Relaxed structures from a DFT study of gaseous SiCl2(NH2)2; name: diaminodichlorosilane

They can include metastable forms and fragments. An ion may have rearranged or come apart. Learned potentials proposed many of the starting structures.

The neutral form of SiCl2(NH2)2 (2 Cl, 4 H, 2 N and 1 Si atoms, singlet), relaxed in ωB97X-D3(BJ):
9
pbc="F F F"
Si -0.006 0.373 -0.263
Cl 1.487 1.044 -1.502
Cl -1.534 1.731 -0.458
N 0.715 0.266 1.263
H 0.18 -0.054 2.055
H 1.461 0.889 1.524
N -0.7 -1.118 -0.66
H -0.146 -1.958 -0.633
H -1.455 -1.172 -1.324

The cation of SiCl2(NH2)2 (2 Cl, 4 H, 2 N and 1 Si atoms, charge +1, doublet), relaxed in ωB97X-D3(BJ):
9
pbc="F F F"
Si -0.011 0.628 -0.44
Cl 1.543 1.111 -1.568
Cl -1.593 1.818 -0.477
N 0.488 0.325 1.196
H -0.159 0.317 1.979
H 1.407 -0.039 1.433
N -0.477 -1.023 -0.708
H 0.184 -1.744 -0.984
H -1.382 -1.393 -0.432

The anion of SiCl2(NH2)2 (2 Cl, 4 H, 2 N and 1 Si atoms, charge -1, doublet), relaxed in ωB97X-D3(BJ):
9
pbc="F F F"
Si -0.031 0.45 -0.32
Cl 2.059 0.144 -1.283
Cl -2.14 1.073 0.418
N 0.634 0.497 1.296
H 0.103 1.019 1.974
H 1.624 0.674 1.358
N -0.594 -1.114 -0.857
H -0.066 -1.54 -1.602
H -1.589 -1.203 -0.985
